Relaxed structures from a DFT study of Al on Si's site next to interstitial F in SiO2 (P3221)

They can include metastable forms, forms that only their symmetry keeps from distorting, and reference structures, such as a clean host or a free molecule. Many lattices were held, and may come from another functional. Learned potentials proposed many of the starting structures, and made any amorphous part.

A supercell with the defect (1 Al, 1 F, 96 O and 47 Si atoms, charge -1, net moment 1 μB), relaxed in HSE06:
145
Lattice="-12.2981 4.2602 0 -2.4596 -12.7805 0 7.3788 4.2602 10.8321" pbc="T T T"
Si -6.054 -10.572 0.009
Si -8.511 -6.268 0.035
Si -3.705 -6.159 0.003
O -2.192 -5.972 0.56
O -4.655 -1.767 0.648
O -12.025 2.465 0.636
O -4.616 -10.343 0.68
O -12.015 -6.043 0.674
O -7.071 -6.02 0.703
O -9.58 -1.769 0.656
O -7.056 2.501 0.652
O -12.051 -2.548 1.052
O -7.114 -2.503 1.141
O -2.193 -2.531 1.122
O -9.531 1.813 1.147
O -2.109 -10.988 1.189
O -9.539 -6.789 1.161
O -4.616 1.697 1.156
O -4.589 -6.603 1.291
Si -1.194 -6.503 1.706
Si -3.56 -10.795 1.821
Si -11.004 -6.554 1.796
Si -8.561 -2.259 1.805
Si -3.631 -2.263 1.793
Si -10.993 2.009 1.784
Si -6.055 1.991 1.811
Si -6.07 -6.464 1.884
O -11.497 -7.945 2.442
O -1.728 -7.855 2.389
O -11.444 0.599 2.415
O -6.55 -7.866 2.511
O -9.068 -3.636 2.465
O -4.159 -3.619 2.48
O -6.605 0.636 2.484
O -1.602 0.609 2.504
O -1.062 -5.386 2.867
O -3.521 -1.124 2.929
O 1.336 -1.134 2.949
O -5.955 3.129 2.948
O -3.549 -9.654 2.976
O -10.907 -5.451 2.972
O -6.075 -5.34 3.044
O -8.476 -1.127 2.951
Si -0.114 -4.281 3.545
Si -7.5 -8.522 3.636
Si -2.607 -8.496 3.572
Si -9.999 -4.292 3.609
Si -7.559 0.011 3.627
Si -2.584 -0.012 3.619
Si -10.015 4.263 3.586
Si -5.087 -4.224 3.654
O -10.983 -3.181 4.232
O -1.028 -3.119 4.175
O 1.366 1.167 4.216
O -8.453 -7.402 4.29
O -3.532 -7.371 4.258
O -5.992 -3.073 4.31
O -8.51 1.149 4.254
O -3.526 1.126 4.257
O -1.614 -9.091 4.701
O 0.783 -4.925 4.718
O -9.055 -4.897 4.768
O -4.135 -4.872 4.786
O -1.708 -0.675 4.805
O -6.647 -0.606 4.801
O -9.112 3.648 4.768
O -4.109 3.623 4.786
Si -8.533 -6.266 5.435
Si -3.612 -6.257 5.417
Si 1.296 -6.302 5.376
Si -1.187 -2.081 5.397
Si -3.627 2.229 5.432
Si -8.558 2.281 5.409
Si 1.336 2.306 5.359
Si -6.11 -1.964 5.48
O -9.528 -1.847 5.969
O 2.794 2.506 6.011
O -7.089 2.565 5.994
O -7.079 -6.01 6.077
O -2.164 -6.011 6.074
O 0.224 -1.821 6.127
O -4.656 -1.688 6.112
O -2.18 2.456 6.1
O -2.256 -2.704 6.431
O 0.331 1.857 6.533
O -4.619 -6.775 6.563
O 0.3 -6.747 6.565
O -7.109 -2.512 6.614
O 2.735 -2.463 6.575
O -4.665 1.737 6.553
O -7.078 6.02 6.598
Si -6.069 -6.54 7.22
Si -1.141 -6.491 7.226
Si -8.599 -2.32 7.217
Si -3.617 -2.281 7.195
Si -6.139 1.981 7.182
Si -1.106 2.044 7.224
Si 3.748 1.99 7.209
Si 1.294 -2.253 7.258
O -9.114 -3.76 7.766
O 3.204 0.612 7.837
O -6.748 0.657 7.78
O -4.137 4.849 7.827
O -1.637 -7.869 7.892
O -4.256 -3.564 7.918
O 0.84 -3.647 7.917
O -1.478 0.659 7.934
O -3.236 -1.166 8.269
O -6.03 3.121 8.331
O -5.978 -5.466 8.41
O 3.622 -5.542 8.405
O -1.064 -5.37 8.38
O 1.342 -1.109 8.397
O 3.773 3.082 8.397
O -1.071 3.189 8.358
Si 2.291 -8.561 8.993
Al 4.496 -4.199 8.987
Si -2.468 0.004 9.021
Si 2.266 0.049 9.029
Si -5.08 4.23 8.982
Si -0.137 4.305 9.036
Si -5.129 -4.27 9.078
Si -0.108 -4.266 9.061
F -5.461 -1.11 9.344
O -3.465 1.123 9.611
O 1.318 1.221 9.607
O -5.999 5.373 9.647
O 1.383 -7.41 9.66
O -1.033 -3.113 9.697
O 3.536 -2.962 9.673
O -1.08 5.44 9.667
O -6.167 -3.331 9.848
O -4.131 3.606 10.129
O 0.784 -4.924 10.228
O -4.076 -4.846 10.166
O -1.618 -0.605 10.248
O 5.688 3.601 10.153
O 0.761 3.685 10.224
O 3.16 -0.465 10.269
O 5.326 -4.803 10.508
Si -6.066 -1.964 10.748
Si -3.621 2.226 10.775
Si 6.207 2.228 10.806
Si 1.272 2.28 10.824
Si -1.132 6.558 10.829
